Relaxed structures: Fddd InOF(101) on R3m GeTe(11-20)

1 cell of InOF(101) on 2 of GeTe(11-20), with [10-1] along [2-201]; the film is strained by +3.7% and −4.0% in the plane and +0.3% along its normal. The learned potential PET-MAD placed the film on the substrate, for up to three pairs of terminations. DFT then relaxed up to 6 Å on each side of the interface, with the rest of the substrate held and the rest of the film rigid, and the same atoms of each slab alone.

The interface (28 F, 22 Ge, 28 In, 28 O and 22 Te atoms), relaxed in r2SCAN+rVV10:
128
Lattice="0.281 6.0019 0 -8.639 0 0 0 0 56" pbc="T T F"
Te -4.534 2.761 6.616
Te -0.215 2.761 6.616
Ge -4.619 0.068 6.886
Ge -0.3 0.068 6.886
Ge -6.559 2.937 8.496
Ge -2.24 2.937 8.496
Te -6.555 5.783 8.689
Te -2.236 5.783 8.689
Te -4.497 2.795 10.883
Te -0.178 2.795 10.883
Ge -4.406 0.078 10.962
Ge -0.087 0.078 10.962
Ge -6.358 2.988 12.946
Ge -2.038 2.988 12.946
Te -6.506 5.795 12.946
Te -2.186 5.795 12.946
Te -4.487 2.794 15.035
Te -0.167 2.794 15.035
Ge -4.057 5.989 15.035
Ge 0.262 5.989 15.035
Ge -6.358 2.988 17.123
Ge -2.038 2.988 17.123
Te -6.506 5.795 17.123
Te -2.186 5.795 17.123
Te -4.487 2.794 19.211
Te -0.167 2.794 19.211
Ge -4.057 5.989 19.211
Ge 0.262 5.989 19.211
Ge -6.358 2.988 21.299
Ge -2.038 2.988 21.299
Te -6.506 5.795 21.299
Te -2.186 5.795 21.299
Ge -0.067 0.071 23.297
Te -4.515 2.811 23.401
Te -0.21 2.817 23.425
Ge -4.159 5.979 23.412
Ge -6.447 3.061 25.521
Te -6.479 5.855 25.452
Te -2.297 5.852 25.492
Ge -2.183 2.999 25.669
Ge -4.635 0.082 27.282
Te -4.522 2.878 27.543
Te -0.229 2.656 27.609
Ge 0.121 5.51 27.838
F -6.777 5.485 28.776
O -0.45 5.301 29.739
O -6.85 2.17 30.021
F -3.714 4.942 30.339
F -3.431 1.87 30.382
In -5.129 3.262 30.484
In 0.081 3.335 30.528
In -2.3 0.176 30.747
In -7.434 0.38 30.786
O -0.588 1.47 31.398
O -6.849 4.446 31.392
F -1.539 4.026 31.879
F -5.647 0.715 32.002
O -4.664 3.313 32.614
O -2.714 0.322 32.782
F -7.985 0.041 33.407
In -0.925 1.464 33.501
F -8.027 2.988 33.452
In -6.362 4.375 33.496
In -2.953 4.424 33.539
In -4.372 1.429 33.554
O -2.61 2.531 34.312
O -4.639 5.504 34.314
F -5.869 1.99 34.944
F -1.399 4.992 34.944
O -0.473 1.433 35.591
O -6.832 4.423 35.6
F -3.754 1.02 36.393
In -7.341 2.516 36.413
In -2.162 2.49 36.419
F -3.603 4.022 36.393
In -5.057 5.538 36.39
In 0.122 5.52 36.403
O -7.021 0.601 37.215
O -0.394 3.611 37.206
F -1.64 0.056 37.854
F -5.809 3.058 37.854
O -2.603 2.49 38.51
O -4.603 5.501 38.501
In -6.572 0.556 39.329
In -3.112 0.583 39.322
F -8.013 2.088 39.303
In -4.288 3.586 39.313
In -0.828 3.604 39.3
F -7.883 5.088 39.303
O -4.804 1.678 40.116
O -2.511 4.669 40.125
F -1.58 1.124 40.764
F -5.769 4.125 40.764
O -7.013 0.556 41.42
O -0.374 3.567 41.41
F -3.784 0.154 42.213
In -5.238 1.671 42.209
In -0.059 1.653 42.223
F -3.654 3.155 42.213
In -2.062 4.624 42.238
In -7.241 4.651 42.232
O -6.921 2.735 43.035
O -0.294 5.746 43.026
F -1.54 2.191 43.674
F -5.709 5.193 43.673
O -4.779 1.65 44.307
O -2.511 4.669 44.345
F -7.983 1.138 45.013
In -6.478 2.704 45.106
In -3.05 2.761 45.08
F -7.992 4.207 45.099
In -0.734 5.806 45.128
In -4.202 5.739 45.176
O -2.722 0.876 45.962
O -4.693 3.825 46.038
F -1.536 3.212 46.597
F -5.695 0.425 46.748
O -6.999 2.659 47.095
O -0.251 5.768 47.246
In 0.091 3.834 47.95
In -2.103 1.133 48.007
In -5.307 3.58 48.12
In -7.362 0.82 48.164
F -3.479 2.7 48.477
F -2.976 5.614 48.64
O -6.79 4.853 48.793
O -0.419 2.029 48.851
F -5.965 1.93 49.353

The strained slab of Fddd InOF(101) alone (28 F, 28 In and 28 O atoms), relaxed in r2SCAN+rVV10:
84
Lattice="0.281 6.0019 0 -8.639 0 0 0 0 33.6" pbc="T T F"
F -5.816 5.077 6.756
O -0.295 5.233 7.344
O -6.832 2.283 7.398
F -3.554 1.83 7.702
F -3.416 4.737 7.869
In -7.356 0.352 7.984
In -5.155 3.434 8.016
In -2.2 0.23 8.159
In -8.442 3.421 8.257
O -0.515 1.516 8.819
O -6.823 4.531 9.035
F -5.739 0.82 9.491
F -1.457 3.907 9.607
O -4.631 3.381 10.123
O -2.7 0.372 10.197
In -4.375 1.478 10.993
In -0.92 1.526 10.957
F -7.957 2.967 10.958
In -6.348 4.47 11.038
In -2.928 4.474 11.039
F -8.08 0.044 11.053
O -2.614 2.554 11.825
O -4.607 5.573 11.818
F -5.856 2.046 12.449
F -1.385 5.048 12.448
O -0.46 1.489 13.095
O -6.819 4.479 13.105
F -3.74 1.076 13.897
In -2.148 2.546 13.923
In -7.327 2.572 13.917
F -3.59 4.077 13.898
In -5.043 5.594 13.894
In 0.136 5.576 13.908
O -7.007 0.657 14.72
O -0.381 3.667 14.711
F -1.627 0.112 15.359
F -5.795 3.114 15.358
O -2.59 2.546 16.015
O -4.589 5.557 16.005
In -6.559 0.612 16.833
In -3.099 0.638 16.827
F -8 2.144 16.808
In -4.274 3.642 16.817
In -0.814 3.66 16.804
F -7.869 5.144 16.807
O -4.791 1.734 17.621
O -2.497 4.725 17.63
F -1.566 1.18 18.268
F -5.756 4.181 18.268
O -7 0.612 18.925
O -0.36 3.623 18.915
F -3.771 0.21 19.717
In -5.224 1.726 19.714
In -0.045 1.708 19.727
F -3.64 3.21 19.717
In -7.228 4.707 19.737
In -2.049 4.68 19.743
O -6.907 2.791 20.54
O -0.281 5.802 20.53
F -1.527 2.247 21.178
F -5.695 5.248 21.178
O -4.766 1.706 21.811
O -2.498 4.725 21.849
F -7.969 1.194 22.518
In -6.464 2.76 22.611
In -3.036 2.816 22.585
F -7.978 4.263 22.603
In -0.721 5.862 22.632
In -4.188 5.795 22.681
O -2.709 0.932 23.466
O -4.679 3.881 23.542
F -1.523 3.268 24.102
F -5.682 0.481 24.253
O -6.986 2.715 24.6
O -0.238 5.824 24.75
In -2.09 1.189 25.511
In 0.104 3.89 25.454
In -5.293 3.636 25.625
In -7.349 0.876 25.669
F -3.466 2.756 25.981
F -2.963 5.67 26.145
O -6.776 4.909 26.297
O -0.406 2.085 26.356
F -5.951 1.986 26.857
